Trigonal Pt4Cu3AgSb8 from first principles

This crystal was modelled from PtAgBi2 (P-3m1; itself a constructed crystal) by replacing 75% of the Ag by Cu in an ordered pattern, then replacing Bi by Sb.

r2SCAN: meta-GGA DFT (VASP), gave the structure
PBEsol: plane-wave DFT (VASP), relaxed for itself
MACE-MPA-0: machine-learned potential, relaxed for itself

Computing times, on virtual CPUs of a shared Intel Xeon server
Method | k-points | One run
r2SCAN (VASP) | 6×4×4 | 4.2 min on 12 CPUs
PBEsol (VASP) | 6×4×4 | 2.9 min on 4 CPUs
MACE-MPA-0 | n/a | under 1 s on 1 CPU
One run is the wall time to compute the 16-atom cell from scratch, at fixed geometry with those k-points, plus any analysis of its bands, orbitals and charges, which differs between methods.

The density of states is a broadened average over interpolated bands, and can be 20% or more from the value at the Fermi level itself.

The crystal is trigonal (P-3m1). Its primitive cell in extended XYZ format, in Å:
16
Lattice="0 0 5.3738 8.4789 0 0 -4.2394 7.3429 0" pbc="T T T"
Cu 0 0 2.687
Cu -2.12 3.671 2.687
Cu 4.239 0 2.687
Ag 2.12 3.671 2.687
Pt 0 0 0
Pt -2.12 3.671 0
Pt 4.239 0 0
Pt 2.12 3.671 0
Sb -0.041 2.424 1.222
Sb -2.12 6.119 1.295
Sb 4.281 2.424 1.222
Sb 2.12 6.167 1.222
Sb 2.12 1.176 4.152
Sb -0.041 4.919 4.152
Sb 6.359 1.224 4.079
Sb 4.281 4.919 4.152

Formation energy (eV/atom): r2SCAN gives −0.256, PBEsol gives −0.254, MACE-MPA-0 gives −0.244
Volume per atom (Å³): r2SCAN gives 20.91, PBEsol gives 20.41, MACE-MPA-0 gives 21.46
Bulk modulus (GPa): MACE-MPA-0 gives 85
Density of states within 0.4 eV of E_F (states/eV per atom): r2SCAN gives 0.35, PBEsol gives 0.38

It has no band gap in r2SCAN.

At 0 K, MACE-MPA-0 finds no imaginary vibration in a supercell of 32 atoms.